Relaxed crystal structures

Ba2Rh2Si2Bi (I4/mmm), relaxed in r2SCAN:
{"group": "I4/mmm", "cell": {"a": 4.092, "c": 21.848}, "sites": [["Ba", "4e", 0, 0, 0.3917], ["Rh", "4d", 0, 0.5, 0.25], ["Si", "4e", 0, 0, 0.1968], ["Bi", "2a", 0, 0, 0]]}

KPtSi (P4/nmm), relaxed in r2SCAN:
{"group": "P4/nmm", "origin": 2, "cell": {"a": 4.375, "c": 7.629}, "sites": [["K", "2c", 0.25, 0.25, 0.3435], ["Pt", "2a", 0.75, 0.25, 0], ["Si", "2c", 0.25, 0.25, 0.8579]]}

Li2LaCu2Si2 (R-3m), relaxed in r2SCAN:
{"group": "R-3m", "cell": {"a": 4.103, "c": 25.008}, "sites": [["La", "3a", 0, 0, 0], ["Li", "6c", 0, 0, 0.1397], ["Si", "6c", 0, 0, 0.2485], ["Cu", "6c", 0, 0, 0.4253]]}

KLi2Zn2Si2 (R-3m), relaxed in r2SCAN:
{"group": "R-3m", "cell": {"a": 4.16, "c": 28.424}, "sites": [["K", "3a", 0, 0, 0], ["Li", "6c", 0, 0, 0.141], ["Si", "6c", 0, 0, 0.2398], ["Zn", "6c", 0, 0, 0.4298]]}

Li2YCu2Si2 (R-3m), relaxed in r2SCAN:
{"group": "R-3m", "cell": {"a": 4.031, "c": 24.26}, "sites": [["Y", "3a", 0, 0, 0], ["Li", "6c", 0, 0, 0.1384], ["Si", "6c", 0, 0, 0.2523], ["Cu", "6c", 0, 0, 0.419]]}

Li2LuCu2Si2 (R-3m), relaxed in r2SCAN:
{"group": "R-3m", "cell": {"a": 4.005, "c": 23.916}, "sites": [["Lu", "3a", 0, 0, 0], ["Li", "6c", 0, 0, 0.1377], ["Si", "6c", 0, 0, 0.2541], ["Cu", "6c", 0, 0, 0.4159]]}

Li2YCu2Si2 (P63/mmc), relaxed in r2SCAN:
{"group": "P6_3/mmc", "cell": {"a": 4.026, "c": 16.109}, "sites": [["Y", "2c", "1/3", "2/3", 0.25], ["Li", "4f", "1/3", "2/3", 0.0419], ["Si", "4f", "1/3", "2/3", 0.6284], ["Cu", "4e", 0, 0, 0.1208]]}

Li2YCu2Si2 (P63mc), relaxed in r2SCAN:
{"group": "P6_3mc", "cell": {"a": 4.057, "c": 15.292}, "sites": [["Y", "2b", "1/3", "2/3", 0], ["Si", "2a", 0, 0, 0.1364], ["Cu", "2b", "1/3", "2/3", 0.6214], ["Li", "2b", "1/3", "2/3", 0.2115], ["Li", "2b", "1/3", "2/3", 0.7881], ["Cu", "2a", 0, 0, 0.3574], ["Si", "2b", "1/3", "2/3", 0.3825]]}
